Relaxed surfaces of TeHfTa6O20 (P-4m2)

Miller indices refer to the conventional cell with roughly a = 3.8 Å, c = 26.0 Å. A slab's termination, or an adsorbate's site, needn't be the most stable one. Unless it was free, the lattice is the bulk crystal's, which may come from another functional.

A (001) slab (1 Hf, 20 O, 6 Ta and 1 Te atoms), relaxed in r2SCAN with the first 20 atoms held:
28
Lattice="3.8497 0 0 0 3.8497 0 0 0 39.3282" pbc="T T F"
O 1.925 0 11.742
Te 0 0 11.783
O 0 1.925 11.824
O 0 0 13.666
Ta 0 0 15.555
O 1.925 0 15.619
O 0 1.925 16.065
O 0 0 17.742
O 1.925 1.925 18.215
Ta 0 1.925 18.255
O 0 1.925 20.156
Ta 0 1.925 22.062
O 1.925 1.925 22.107
O 0 0 22.577
O 0 1.925 24.199
Hf 0 0 24.785
O 1.925 0 25.371
O 0 0 26.993
Ta 1.925 0 27.508
O 1.925 1.925 27.463
O 1.925 0 7.634
O 0 1.925 7.636
Ta 0 0 8.022
O 0 0 9.871
O 1.925 0 29.417
Ta 1.925 0 31.29
O 0 0 31.633
O 1.925 1.925 31.678

A (112) slab (4 Hf, 80 O, 24 Ta and 4 Te atoms), relaxed in r2SCAN with the first 44 atoms held:
112
Lattice="5.4442 0 0 0 26.5687 0 0 0 25.6857" pbc="T T F"
O 4.083 2.361 10.965
O 2.722 8.99 10.962
O 1.361 2.797 11.056
O 0 9.45 11.058
O 1.361 16.421 11.127
O 2.722 23.052 11.125
Ta 1.361 4.94 11.505
Hf 0 11.611 11.511
Ta 1.361 18.282 11.517
Te 2.722 24.895 11.511
O 2.722 0.17 11.897
O 1.361 6.801 11.894
O 0 13.772 11.963
O 1.361 20.425 11.965
O 2.722 14.232 12.059
O 4.083 20.861 12.057
Ta 2.722 2.019 12.284
Ta 1.361 8.667 12.285
O 2.722 4.159 12.732
O 1.361 10.758 12.723
O 0 4.622 12.829
O 1.361 24.576 12.834
O 2.722 18.042 12.857
O 4.083 24.657 12.851
O 4.083 11.906 12.963
O 0 18.505 12.954
Ta 4.083 13.997 13.401
Ta 0 20.645 13.402
O 1.361 1.803 13.629
O 0 8.432 13.626
O 4.083 2.239 13.72
O 2.722 8.892 13.723
O 4.083 15.863 13.791
O 0 22.494 13.789
Ta 4.083 4.382 14.169
Hf 2.722 11.053 14.175
Ta 4.083 17.724 14.181
Te 0 24.338 14.175
O 4.083 6.243 14.559
O 2.722 13.214 14.627
O 4.083 19.867 14.63
O 0 26.181 14.561
O 0 13.674 14.724
O 1.361 20.303 14.721
O 5.168 22.282 6.845
O 2.97 5.794 7.435
O 5.119 19.34 7.541
O 0.132 25.068 7.701
O 3.258 13.18 7.76
O 3.43 9.888 8.012
O 3.82 16.823 7.997
Ta 0.013 21.175 8.121
O 4.581 3.638 8.254
Ta 3.997 14.825 8.313
O 0.766 10.233 8.654
Ta 4.004 5.529 8.79
Hf 2.498 11.434 8.785
O 4.248 0.934 8.914
Ta 4.047 18.497 8.865
O 4.771 7.408 8.999
O 0.2 14.665 9.06
O 1.502 21.474 9.23
Te 0.016 26.064 9.153
O 1.175 1.011 9.346
Ta 4.697 9.27 9.264
O 4.011 20.837 9.33
Ta 5.314 2.552 9.598
O 2.948 14.98 9.714
O 2.505 18.938 10.025
O 0.132 4.683 10.133
O 4.026 11.353 10.055
O 5.255 18.275 10.149
O 2.807 5.255 10.203
O 1.413 12.543 10.243
O 1.354 25.019 10.203
O 4.122 25.039 10.205
Ta 1.388 14.484 10.845
Ta 2.723 21.254 10.775
Ta 4.11 8.18 14.841
Ta 0.001 1.41 14.911
O 4.136 10.121 15.443
O 2.533 4.39 15.536
O 0.085 17.409 15.483
O 1.4 24.194 15.481
O 4.076 24.214 15.483
O 1.303 11.311 15.63
O 2.854 17.981 15.553
O 5.227 3.726 15.661
O 0.226 7.684 15.971
Ta 2.592 20.112 16.087
O 3.898 21.653 16.34
O 1.288 1.827 16.356
Ta 1.975 13.394 16.422
O 4.224 1.19 16.456
Te 2.738 23.169 16.533
O 2.922 8 16.626
O 2.049 15.256 16.686
Ta 1.325 4.167 16.821
O 1.526 21.73 16.772
Hf 5.221 11.23 16.9
Ta 1.282 17.135 16.895
O 3.488 12.431 17.032
Ta 1.275 7.839 17.372
O 1.859 19.026 17.431
Ta 2.735 1.489 17.565
O 1.098 5.842 17.689
O 0.707 12.776 17.674
O 0.536 9.484 17.925
O 2.854 24.165 17.985
O 2.397 3.324 18.145
O 0.247 16.87 18.25
O 2.446 0.382 18.841

A (101) slab (3 Hf, 60 O, 18 Ta and 3 Te atoms), relaxed in r2SCAN with the first 30 atoms held:
84
Lattice="3.8497 0 0 0 26.2883 0 0 0 26.0443" pbc="T T F"
O 0 2.95 10.928
O 1.925 5.517 11.308
O 0 19.266 11.398
Ta 0 21.429 11.718
O 1.925 21.366 11.708
O 1.925 9.368 11.878
O 0 23.298 11.995
Te 0 25.161 12.27
O 1.925 25.201 12.276
O 0 12.596 12.356
O 0 0.735 12.546
Ta 0 14.71 12.669
O 1.925 14.665 12.662
Ta 0 2.605 12.823
O 1.925 3.109 12.897
O 0 16.596 12.948
O 0 4.768 13.143
Ta 1.925 5.275 13.218
Ta 0 18.477 13.227
O 1.925 18.516 13.232
O 1.925 7.156 13.496
O 0 20.643 13.547
Ta 1.925 9.042 13.776
O 0 9.551 13.851
O 1.925 11.155 14.089
Hf 0 11.735 14.174
O 0 24.838 14.168
O 0 13.919 14.498
O 0 2.386 14.736
O 1.925 4.954 15.116
O 1.925 6.094 7.395
O 1.925 21.876 7.428
O 0 19.854 7.675
Ta 0 21.757 7.924
O 1.925 9.961 7.97
O 1.925 25.755 8.104
O 0 23.718 8.235
O 1.925 15.252 8.404
O 0 1.448 8.52
O 0 13.246 8.53
Te 0 25.612 8.496
O 1.925 3.587 8.844
Ta 0 15.084 8.84
Ta 0 3.192 9.147
Ta 1.925 5.92 9.124
O 0 17.092 9.095
O 0 5.247 9.206
Ta 0 18.91 9.369
O 1.925 19.11 9.501
O 1.925 7.744 9.598
Ta 1.925 9.674 9.692
O 0 21.371 9.735
O 0 10.178 9.997
O 1.925 11.766 10.255
Hf 0 12.269 10.287
O 0 25.55 10.37
O 0 14.616 10.667
O 0 18.434 15.226
O 1.925 20.614 15.504
Ta 0 20.852 15.563
O 0 22.667 15.652
O 1.925 8.765 15.881
O 1.925 24.595 15.903
Te 0 24.566 16.076
O 0 11.682 16.202
O 0 0.187 16.3
O 1.925 13.903 16.454
Ta 0 14.171 16.565
Ta 0 1.958 16.811
O 1.925 2.757 16.791
Ta 1.925 4.711 16.888
O 0 15.974 16.867
Ta 0 18.051 17.036
O 0 4.526 17.22
O 0 19.907 17.311
O 1.925 17.871 17.491
Ta 1.925 8.463 17.622
O 1.925 6.577 17.69
O 0 24.215 17.848
Hf 0 11.299 18.031
O 0 8.784 18.053
O 1.925 10.515 18.331
O 0 13.196 18.313
O 0 1.934 18.546

A (201) slab (6 Hf, 120 O, 36 Ta and 6 Te atoms), relaxed in r2SCAN with the first 77 atoms held:
168
Lattice="3.8497 0 0 0 52.1522 0 0 0 28.7244" pbc="T T F"
O 1.925 38.032 11.781
Hf 0 38.617 11.824
O 0 13.125 11.867
O 1.925 15.211 12.022
Ta 0 15.256 12.025
O 0 40.819 11.987
O 0 17.157 12.166
Ta 0 19.053 12.306
O 1.925 19.093 12.309
O 0 45.641 12.344
O 0 21.237 12.468
Ta 0 47.821 12.505
O 1.925 47.758 12.501
O 0 49.706 12.645
O 0 25.467 12.781
Te 0 51.584 12.784
O 1.925 51.625 12.787
O 0 1.31 12.923
Ta 0 3.194 13.062
O 1.925 3.703 13.1
O 0 29.334 13.067
O 0 5.375 13.224
Ta 1.925 5.886 13.262
O 1.925 31.923 13.259
O 1.925 7.782 13.402
Ta 1.925 9.684 13.543
O 1.925 35.804 13.546
O 0 10.197 13.581
O 1.925 11.814 13.7
Hf 0 12.399 13.744
O 0 39.059 13.787
O 0 14.601 13.907
O 1.925 41.145 13.941
Ta 0 41.19 13.945
O 0 43.091 14.085
Ta 0 44.987 14.226
O 1.925 45.027 14.229
O 0 19.423 14.264
O 1.925 21.54 14.42
Ta 0 21.603 14.425
O 0 47.171 14.387
O 0 23.488 14.564
Te 0 25.366 14.703
O 1.925 25.407 14.707
O 0 51.401 14.7
O 0 27.244 14.842
O 0 3.116 14.987
Ta 0 29.128 14.982
O 1.925 29.637 15.02
O 0 31.309 15.143
O 1.925 5.704 15.178
Ta 1.925 31.82 15.181
O 1.925 33.716 15.322
O 1.925 9.586 15.466
Ta 1.925 35.618 15.462
O 0 36.131 15.5
O 1.925 37.748 15.62
O 0 12.841 15.707
Hf 0 38.333 15.663
O 0 40.535 15.826
O 1.925 14.927 15.861
Ta 0 14.972 15.864
O 0 16.873 16.005
Ta 0 18.769 16.145
O 1.925 18.809 16.148
O 0 45.357 16.183
O 0 20.953 16.307
Ta 0 47.537 16.345
O 1.925 47.474 16.34
O 0 49.422 16.484
O 0 25.183 16.62
Te 0 51.3 16.623
O 1.925 51.341 16.626
O 0 1.025 16.762
Ta 0 2.91 16.902
O 1.925 3.418 16.939
O 0 29.05 16.906
O 1.925 6.5 7.44
O 1.925 47.86 8.185
O 0 1.933 8.633
O 0 45.862 8.616
Ta 0 47.803 8.699
O 1.925 51.816 8.679
O 0 49.756 8.881
O 1.925 4.102 9.023
Te 0 51.673 8.979
Ta 1.925 6.303 9.157
Ta 0 3.589 9.313
O 0 5.746 9.301
O 1.925 8.326 9.412
O 0 10.576 9.376
O 1.925 32.3 9.373
O 1.925 12.329 9.491
Ta 1.925 10.126 9.728
O 1.925 41.338 9.674
Hf 0 12.952 9.944
O 0 14.845 10.046
O 0 39.358 9.959
O 1.925 21.742 10.129
Ta 0 41.252 10.137
O 0 43.215 10.291
Ta 0 45.095 10.382
O 0 19.754 10.463
O 1.925 25.642 10.498
O 1.925 45.237 10.484
O 0 47.526 10.528
Ta 0 21.636 10.621
O 0 23.603 10.807
O 0 27.666 10.8
Te 0 25.509 10.92
O 1.925 29.869 10.945
O 0 51.816 10.863
O 0 3.285 11.087
Ta 1.925 32.133 11.099
O 0 31.524 11.195
Ta 0 29.441 11.29
O 1.925 34.133 11.33
O 1.925 6.036 11.395
O 0 36.38 11.437
O 1.925 10.134 11.499
Ta 1.925 35.91 11.778
Ta 1.925 5.627 16.974
O 0 5.233 17.18
O 1.925 31.724 17.154
O 1.925 35.525 17.289
O 1.925 7.402 17.384
O 0 9.987 17.507
O 1.925 11.573 17.649
O 0 38.706 17.61
Ta 1.925 9.431 17.698
Hf 0 12.113 17.706
O 1.925 40.894 17.696
O 0 14.483 17.779
Ta 0 41.013 17.895
O 0 42.92 17.94
Ta 0 44.904 18.041
O 0 18.948 18.104
O 1.925 21.165 18.192
O 0 46.805 18.161
Ta 0 21.367 18.354
O 0 23.215 18.398
O 1.925 25.131 18.375
O 1.925 44.822 18.501
O 0 51.178 18.456
Te 0 25.151 18.551
O 0 27.068 18.551
O 0 3.074 18.713
Ta 1.925 31.65 18.946
O 1.925 29.566 19.025
Ta 0 28.888 19.13
O 0 31.233 19.288
O 1.925 33.457 19.336
O 0 36.027 19.346
O 1.925 9.224 19.406
Hf 0 38.238 19.469
O 0 12.767 19.591
Ta 1.925 35.469 19.61
O 0 40.248 19.632
Ta 0 14.661 19.668
O 0 16.653 19.761
O 1.925 37.692 19.8
Ta 0 18.572 19.937
O 1.925 14.707 20.137
O 0 20.548 20.071
O 1.925 18.545 20.434
O 0 25.075 20.367
O 0 28.637 20.836
O 1.925 35.289 21.319

A (201) slab (6 Hf, 120 O, 36 Ta and 6 Te atoms), relaxed in r2SCAN with the first 77 atoms held:
168
Lattice="3.8497 0 0 0 52.1522 0 0 0 28.7244" pbc="T T F"
O 1.925 38.032 11.781
Hf 0 38.617 11.824
O 0 13.125 11.867
O 1.925 15.211 12.022
Ta 0 15.256 12.025
O 0 40.819 11.987
O 0 17.157 12.166
Ta 0 19.053 12.306
O 1.925 19.093 12.309
O 0 45.641 12.344
O 0 21.237 12.468
Ta 0 47.821 12.505
O 1.925 47.758 12.501
O 0 49.706 12.645
O 0 25.467 12.781
Te 0 51.584 12.784
O 1.925 51.625 12.787
O 0 1.31 12.923
Ta 0 3.194 13.062
O 1.925 3.703 13.1
O 0 29.334 13.067
O 0 5.375 13.224
Ta 1.925 5.886 13.262
O 1.925 31.923 13.259
O 1.925 7.782 13.402
Ta 1.925 9.684 13.543
O 1.925 35.804 13.546
O 0 10.197 13.581
O 1.925 11.814 13.7
Hf 0 12.399 13.744
O 0 39.059 13.787
O 0 14.601 13.907
O 1.925 41.145 13.941
Ta 0 41.19 13.945
O 0 43.091 14.085
Ta 0 44.987 14.226
O 1.925 45.027 14.229
O 0 19.423 14.264
O 1.925 21.54 14.42
Ta 0 21.603 14.425
O 0 47.171 14.387
O 0 23.488 14.564
Te 0 25.366 14.703
O 1.925 25.407 14.707
O 0 51.401 14.7
O 0 27.244 14.842
O 0 3.116 14.987
Ta 0 29.128 14.982
O 1.925 29.637 15.02
O 0 31.309 15.143
O 1.925 5.704 15.178
Ta 1.925 31.82 15.181
O 1.925 33.716 15.322
O 1.925 9.586 15.466
Ta 1.925 35.618 15.462
O 0 36.131 15.5
O 1.925 37.748 15.62
O 0 12.841 15.707
Hf 0 38.333 15.663
O 0 40.535 15.826
O 1.925 14.927 15.861
Ta 0 14.972 15.864
O 0 16.873 16.005
Ta 0 18.769 16.145
O 1.925 18.809 16.148
O 0 45.357 16.183
O 0 20.953 16.307
Ta 0 47.537 16.345
O 1.925 47.474 16.34
O 0 49.422 16.484
O 0 25.183 16.62
Te 0 51.3 16.623
O 1.925 51.341 16.626
O 0 1.025 16.762
Ta 0 2.91 16.902
O 1.925 3.418 16.939
O 0 29.05 16.906
O 1.925 6.502 7.436
O 1.925 47.859 8.186
O 0 1.943 8.633
O 0 45.862 8.616
Ta 0 47.803 8.7
O 1.925 51.822 8.669
O 0 49.754 8.881
O 1.925 4.11 9.026
Te 0 51.672 8.978
Ta 1.925 6.309 9.152
Ta 0 3.596 9.315
O 0 5.755 9.301
O 1.925 32.338 9.348
O 1.925 8.329 9.409
O 0 10.575 9.378
O 1.925 12.328 9.492
Ta 1.925 10.129 9.73
O 1.925 41.339 9.674
Hf 0 12.954 9.943
O 0 14.845 10.044
O 0 39.359 9.959
O 1.925 21.721 10.113
Ta 0 41.251 10.135
O 0 43.216 10.291
Ta 0 45.094 10.38
O 0 19.736 10.471
O 1.925 25.623 10.547
O 1.925 45.238 10.485
O 0 47.526 10.529
Ta 0 21.63 10.613
O 0 27.732 10.749
O 0 23.569 10.832
Te 0 25.484 10.906
O 1.925 29.919 10.941
O 0 51.812 10.863
O 0 3.288 11.091
Ta 1.925 32.14 11.067
O 0 31.569 11.181
Ta 0 29.465 11.282
O 1.925 34.145 11.325
O 1.925 6.036 11.397
O 0 36.388 11.437
O 1.925 10.132 11.502
Ta 1.925 35.912 11.775
Ta 1.925 5.625 16.973
O 0 5.229 17.184
O 1.925 31.733 17.163
O 1.925 35.533 17.296
O 1.925 7.401 17.384
O 0 9.985 17.505
O 1.925 11.572 17.647
O 0 38.709 17.611
Ta 1.925 9.43 17.692
Hf 0 12.114 17.705
O 1.925 40.898 17.696
O 0 14.481 17.781
Ta 0 41.013 17.892
O 0 42.921 17.94
Ta 0 44.903 18.039
O 0 18.946 18.108
O 1.925 21.161 18.196
O 0 46.805 18.162
Ta 0 21.365 18.349
O 0 23.213 18.402
O 1.925 25.132 18.373
Te 0 25.149 18.541
O 1.925 44.822 18.499
O 0 51.18 18.458
O 0 27.071 18.551
O 0 3.063 18.716
O 1.925 29.567 19.024
Ta 1.925 31.653 18.95
Ta 0 28.892 19.123
O 0 31.233 19.29
O 1.925 33.46 19.348
O 0 36.022 19.348
O 1.925 9.227 19.402
Hf 0 38.242 19.469
O 0 12.765 19.593
Ta 1.925 35.469 19.608
O 0 40.25 19.632
Ta 0 14.658 19.668
O 0 16.652 19.773
O 1.925 37.694 19.794
Ta 0 18.572 19.938
O 1.925 14.705 20.136
O 0 20.549 20.07
O 1.925 18.548 20.435
O 0 25.092 20.359
O 0 28.638 20.832
O 1.925 35.308 21.321
